Relaxed structures: P3121 Te(10-10) on Fm-3m BaO(100)

6 cells of Te(10-10) on 10 of BaO(100), with [1-210] along [01-3]; the film is strained by −2.3% and −2.4% in the plane and +3.3% along its normal. The learned potential PET-MAD placed the film on the substrate, for up to three pairs of terminations. DFT then relaxed up to 6 Å on each side of the interface, with the rest of the substrate held and the rest of the film rigid, and the same atoms of each slab alone.

The interface (Ba70O70Te108), relaxed in r2SCAN+rVV10:
248
Lattice="3.9007 7.8013 0 -15.6027 7.8013 0 0 0 56" pbc="T T F"
Ba -3.901 3.9 7.051
Ba 0 3.9 7.051
Ba -11.703 7.8 7.051
Ba -7.802 7.8 7.051
Ba -3.901 7.8 7.051
Ba -0.001 7.8 7.051
Ba 3.9 7.8 7.051
Ba -11.703 11.701 7.051
Ba -7.802 11.701 7.051
Ba -3.901 11.701 7.051
O -1.955 1.942 7.19
O -9.757 5.843 7.19
O -5.856 5.843 7.19
O -1.955 5.843 7.19
O 1.946 5.843 7.19
O -13.657 9.743 7.19
O -9.757 9.743 7.19
O -5.856 9.743 7.19
O -1.955 9.743 7.19
O -9.757 13.644 7.19
O -0.007 0.004 9.723
O -7.809 3.905 9.723
O -3.908 3.905 9.723
O -0.007 3.905 9.723
O -11.709 7.806 9.723
O -7.809 7.806 9.723
O -3.908 7.806 9.723
O -0.007 7.806 9.723
O -11.709 11.706 9.723
O -7.809 11.706 9.723
Ba -1.947 1.954 9.781
Ba -9.749 5.855 9.781
Ba -5.848 5.855 9.781
Ba -1.947 5.855 9.781
Ba 1.953 5.855 9.781
Ba -13.649 9.755 9.781
Ba -9.749 9.755 9.781
Ba -5.848 9.755 9.781
Ba -1.947 9.755 9.781
Ba -9.749 13.656 9.781
Ba 0 0 12.562
O -1.95 1.95 12.562
Ba -7.801 3.901 12.562
Ba -3.901 3.901 12.562
Ba 0 3.901 12.562
O -9.752 5.851 12.562
O -5.851 5.851 12.562
O -1.95 5.851 12.562
O 1.95 5.851 12.562
Ba -11.702 7.801 12.562
Ba -7.801 7.801 12.562
Ba -3.901 7.801 12.562
Ba 0 7.801 12.562
O -13.652 9.752 12.562
O -9.752 9.752 12.562
O -5.851 9.752 12.562
O -1.95 9.752 12.562
Ba -11.702 11.702 12.562
Ba -7.801 11.702 12.562
O -9.752 13.652 12.562
O 0 0 15.32
Ba -1.95 1.95 15.32
O -7.801 3.901 15.32
O -3.901 3.901 15.32
O 0 3.901 15.32
Ba -9.752 5.851 15.32
Ba -5.851 5.851 15.32
Ba -1.95 5.851 15.32
Ba 1.95 5.851 15.32
O -11.702 7.801 15.32
O -7.801 7.801 15.32
O -3.901 7.801 15.32
O 0 7.801 15.32
Ba -13.652 9.752 15.32
Ba -9.752 9.752 15.32
Ba -5.851 9.752 15.32
Ba -1.95 9.752 15.32
O -11.702 11.702 15.32
O -7.801 11.702 15.32
Ba -9.752 13.652 15.32
Ba 0 0 18.078
O -1.95 1.95 18.078
Ba -7.801 3.901 18.078
Ba -3.901 3.901 18.078
Ba 0 3.901 18.078
O -9.752 5.851 18.078
O -5.851 5.851 18.078
O -1.95 5.851 18.078
O 1.95 5.851 18.078
Ba -11.702 7.801 18.078
Ba -7.801 7.801 18.078
Ba -3.901 7.801 18.078
Ba 0 7.801 18.078
O -13.652 9.752 18.078
O -9.752 9.752 18.078
O -5.851 9.752 18.078
O -1.95 9.752 18.078
Ba -11.702 11.702 18.078
Ba -7.801 11.702 18.078
O -9.752 13.652 18.078
Ba -5.843 5.809 20.839
Ba -1.952 5.831 20.838
Ba -9.715 5.865 20.845
Ba 1.917 5.87 20.841
Ba -1.922 9.745 20.83
Ba -13.662 9.781 20.82
Ba -9.771 13.631 20.84
Ba -1.986 1.943 20.871
O -3.904 3.9 20.939
O -0.013 3.89 20.889
O -11.664 7.846 20.92
O -3.913 7.781 20.873
O 0.018 7.792 20.921
O 3.892 7.801 20.912
Ba -5.865 9.726 20.856
Ba -9.737 9.766 20.903
O -7.835 11.688 20.947
O -3.912 11.68 20.93
O -7.846 7.825 20.966
O -11.665 11.688 20.986
O -5.873 5.815 23.407
O -1.946 5.838 23.412
O -9.729 5.871 23.413
O 1.954 5.897 23.417
O -5.904 9.73 23.425
O -1.947 9.723 23.377
O -13.659 9.788 23.373
O -9.71 13.694 23.412
O -1.979 1.949 23.499
Ba -11.821 7.812 23.536
Ba -3.822 7.762 23.507
Ba -0.081 3.856 23.567
Ba -15.581 7.795 23.575
Ba -3.89 11.587 23.604
Ba -7.65 11.84 23.62
Ba -3.949 3.904 23.714
Ba -7.659 7.631 23.708
Ba -0.011 7.793 23.677
Ba -11.869 11.839 23.687
O -9.888 9.835 23.853
Te -9.604 9.928 25.865
Te -1.113 1.352 26.661
Te 0.82 5.254 26.71
Te -11.559 6.212 26.689
Te -6.342 4.01 26.928
Te -4.417 7.895 26.969
Te -12.085 9.552 27.256
Te -10.252 13.506 27.617
Te -1.748 4.574 27.743
Te 0.225 8.487 27.694
Te -7.039 7.196 27.814
Te -5.158 10.946 27.849
Te -13.017 11.936 28.541
Te -14.993 8.185 28.708
Te -7.938 9.748 28.663
Te -9.836 5.702 28.836
Te -4.571 3.123 28.858
Te -2.597 7.023 28.926
Te -0.181 3.294 30.662
Te -5.396 5.954 30.693
Te 1.775 7.176 30.666
Te -10.556 8.581 30.696
Te -3.464 9.848 30.697
Te -8.649 12.46 30.704
Te -2.746 2.631 31.736
Te -7.947 5.231 31.736
Te -0.796 6.531 31.736
Te -13.148 7.832 31.736
Te -5.997 9.132 31.736
Te -11.197 11.732 31.736
Te -3.677 5.096 32.779
Te -8.878 7.697 32.779
Te -1.727 8.997 32.779
Te -14.079 10.297 32.779
Te -6.928 11.598 32.779
Te -12.128 14.198 32.779
Te -1.184 1.414 34.68
Te -6.385 4.014 34.68
Te 0.766 5.315 34.68
Te -11.586 6.615 34.68
Te -4.435 7.915 34.68
Te -9.636 10.515 34.68
Te -1.771 4.581 35.734
Te -6.972 7.181 35.734
Te 0.179 8.482 35.734
Te -12.173 9.782 35.734
Te -5.022 11.082 35.734
Te -10.222 13.683 35.734
Te -4.652 3.146 36.777
Te -9.853 5.747 36.777
Te -2.702 7.047 36.777
Te -15.054 8.347 36.777
Te -7.903 9.647 36.777
Te -13.104 12.248 36.777
Te -0.209 3.364 38.678
Te -5.41 5.965 38.678
Te 1.741 7.265 38.678
Te -10.611 8.565 38.678
Te -3.46 9.865 38.678
Te -8.66 12.466 38.678
Te -2.746 2.631 39.731
Te -7.947 5.231 39.731
Te -0.796 6.531 39.731
Te -13.148 7.832 39.731
Te -5.997 9.132 39.731
Te -11.197 11.732 39.731
Te -3.677 5.096 40.774
Te -8.878 7.697 40.774
Te -1.727 8.997 40.774
Te -14.079 10.297 40.774
Te -6.928 11.598 40.774
Te -12.128 14.198 40.774
Te -1.184 1.414 42.675
Te -6.385 4.014 42.675
Te 0.766 5.315 42.675
Te -11.586 6.615 42.675
Te -4.435 7.915 42.675
Te -9.636 10.515 42.675
Te -1.771 4.581 43.729
Te -6.972 7.181 43.729
Te 0.179 8.482 43.729
Te -12.173 9.782 43.729
Te -5.022 11.082 43.729
Te -10.222 13.683 43.729
Te -4.707 3.143 44.77
Te -9.908 5.743 44.77
Te -2.757 7.043 44.77
Te -15.109 8.343 44.77
Te -7.958 9.644 44.77
Te -13.159 12.244 44.77
Te -0.425 3.416 46.787
Te -5.626 6.017 46.787
Te 1.525 7.317 46.787
Te -10.827 8.617 46.787
Te -3.676 9.918 46.787
Te -8.877 12.518 46.787
Te -2.958 2.716 47.923
Te -8.159 5.316 47.923
Te -1.007 6.616 47.923
Te -13.36 7.917 47.923
Te -6.208 9.217 47.923
Te -11.409 11.817 47.923
Te 1.232 2.54 48.877
Te -3.969 5.14 48.877
Te 3.182 6.441 48.877
Te -9.17 7.741 48.877
Te -2.019 9.041 48.877
Te -7.22 11.641 48.877

The strained slab of P3121 Te(10-10) alone (Te108), relaxed in r2SCAN+rVV10:
108
Lattice="3.9007 7.8013 0 -15.6027 7.8013 0 0 0 35.84" pbc="T T F"
Te -1.106 1.266 6.833
Te -6.307 3.867 6.833
Te 0.844 5.167 6.833
Te -11.508 6.467 6.834
Te -4.357 7.767 6.834
Te -9.557 10.368 6.834
Te -1.71 4.501 7.816
Te -6.91 7.102 7.816
Te 0.241 8.402 7.816
Te -12.111 9.702 7.816
Te -4.96 11.002 7.816
Te -10.161 13.603 7.816
Te -4.603 3.066 8.889
Te -9.803 5.666 8.889
Te -2.652 6.967 8.889
Te -15.004 8.267 8.888
Te -7.853 9.567 8.889
Te -13.054 12.168 8.889
Te -0.279 3.359 10.875
Te -5.48 5.96 10.875
Te 1.671 7.26 10.875
Te -10.681 8.56 10.875
Te -3.53 9.86 10.875
Te -8.731 12.461 10.875
Te -2.844 2.677 11.927
Te -8.045 5.277 11.927
Te -0.894 6.577 11.927
Te -13.246 7.878 11.927
Te -6.095 9.178 11.927
Te -11.296 11.778 11.927
Te -3.775 5.143 12.97
Te -8.976 7.743 12.97
Te -1.825 9.043 12.97
Te -14.177 10.343 12.97
Te -7.026 11.644 12.97
Te -12.227 14.244 12.97
Te -1.282 1.46 14.871
Te -6.483 4.06 14.871
Te 0.668 5.361 14.871
Te -11.684 6.661 14.871
Te -4.533 7.961 14.871
Te -9.734 10.561 14.871
Te -1.869 4.627 15.924
Te -7.07 7.228 15.924
Te 0.081 8.528 15.924
Te -12.271 9.828 15.924
Te -5.12 11.128 15.924
Te -10.321 13.729 15.924
Te -4.75 3.192 16.967
Te -9.951 5.793 16.967
Te -2.8 7.093 16.967
Te -15.152 8.393 16.967
Te -8.001 9.693 16.967
Te -13.202 12.294 16.967
Te -0.307 3.41 18.868
Te -5.508 6.011 18.868
Te 1.643 7.311 18.868
Te -10.709 8.611 18.868
Te -3.558 9.911 18.868
Te -8.759 12.512 18.868
Te -2.844 2.677 19.922
Te -8.045 5.277 19.922
Te -0.894 6.577 19.922
Te -13.246 7.878 19.922
Te -6.095 9.178 19.922
Te -11.296 11.778 19.922
Te -3.775 5.143 20.965
Te -8.976 7.743 20.965
Te -1.825 9.043 20.965
Te -14.177 10.343 20.965
Te -7.026 11.644 20.965
Te -12.227 14.244 20.965
Te -1.282 1.46 22.866
Te -6.483 4.06 22.866
Te 0.668 5.361 22.866
Te -11.684 6.661 22.866
Te -4.533 7.961 22.866
Te -9.734 10.561 22.866
Te -1.869 4.627 23.919
Te -7.07 7.228 23.919
Te 0.081 8.528 23.919
Te -12.271 9.828 23.919
Te -5.12 11.128 23.919
Te -10.321 13.729 23.919
Te -4.805 3.189 24.961
Te -10.006 5.789 24.961
Te -2.855 7.089 24.961
Te -15.207 8.389 24.961
Te -8.056 9.69 24.961
Te -13.257 12.29 24.961
Te -0.524 3.462 26.977
Te -5.725 6.063 26.977
Te 1.427 7.363 26.977
Te -10.925 8.663 26.977
Te -3.774 9.964 26.977
Te -8.975 12.564 26.977
Te -3.056 2.762 28.114
Te -8.257 5.362 28.114
Te -1.106 6.662 28.114
Te -13.458 7.963 28.114
Te -6.307 9.263 28.114
Te -11.508 11.863 28.114
Te 1.133 2.586 29.067
Te -4.067 5.186 29.067
Te 3.084 6.487 29.067
Te -9.268 7.787 29.067
Te -2.117 9.087 29.067
Te -7.318 11.688 29.067
